Relaxed point defects in Sc4SeS3 (Cmmm)

Each is one defect in a periodic cell, named by the atoms that it adds and removes. Nearby atoms may have rearranged, and its site needn't be the most stable one. Unless it was free, the lattice is the bulk crystal's, which may come from another functional.

One interstitial N atom (NS24Sc32Se8), relaxed in LDA with the lattice free:
65
Lattice="-7.35 0 -7.3212 7.35 0 -7.3212 0 -10.3794 0" pbc="T T T"
Se -0.06 -5.176 -12.862
S 0.028 -10.363 -12.82
Sc -0.01 -7.894 -12.832
Sc 0.066 -2.458 -12.772
Sc 1.93 -5.207 -11.114
S -1.871 -2.613 -11.053
S -1.835 -7.806 -10.983
S 1.835 -7.806 -11.009
Sc -1.684 -0.008 -11.011
Sc 1.684 -0.008 -10.98
Sc -1.93 -5.207 -10.878
S 1.871 -2.613 -10.938
S 3.675 -5.382 -9.405
S -0.028 -10.363 -9.171
Sc 0.01 -7.894 -9.16
Sc -3.675 -2.723 -9.189
Sc -0.066 -2.458 -9.219
Se -3.675 -0.004 -9.179
Sc 3.675 -7.81 -9.138
Sc -3.675 -7.67 -9.149
S -3.675 -5.196 -9.132
Se 0.06 -5.176 -9.129
Se 3.675 -0.091 -9.135
Sc 3.675 -2.822 -8.994
Sc -5.646 -10.359 -7.335
Sc -1.704 -10.359 -7.335
Sc 1.636 -10.298 -7.335
Sc 5.714 -10.298 -7.335
S -5.518 -7.777 -7.335
S -1.832 -7.777 -7.335
S 1.843 -7.744 -7.335
S 5.507 -7.744 -7.335
Sc -5.363 -5.187 -7.335
Sc -1.987 -5.187 -7.335
Sc 2.085 -5.135 -7.335
Sc 5.265 -5.135 -7.335
N 3.675 -3.943 -7.335
S -5.487 -2.579 -7.335
S -1.863 -2.579 -7.335
S 1.589 -2.426 -7.335
S 5.761 -2.426 -7.335
Sc 3.675 -2.822 -5.676
S -0.028 -10.363 -5.499
Sc 0.01 -7.894 -5.51
Sc 3.675 -7.81 -5.533
Sc -3.675 -7.67 -5.521
S -3.675 -5.196 -5.539
Se 0.06 -5.176 -5.541
Sc -3.675 -2.723 -5.481
Sc -0.066 -2.458 -5.451
Se 3.675 -0.091 -5.535
Se -3.675 -0.004 -5.492
S 3.675 -5.382 -5.265
Sc -1.93 -5.207 -3.792
S -1.835 -7.806 -3.688
S 1.835 -7.806 -3.661
S 1.871 -2.613 -3.732
Sc -1.684 -0.008 -3.659
Sc 1.684 -0.008 -3.69
Sc 1.93 -5.207 -3.557
S -1.871 -2.613 -3.617
Sc 0.066 -2.458 -1.898
S 0.028 -10.363 -1.85
Sc -0.01 -7.894 -1.839
Se -0.06 -5.176 -1.808
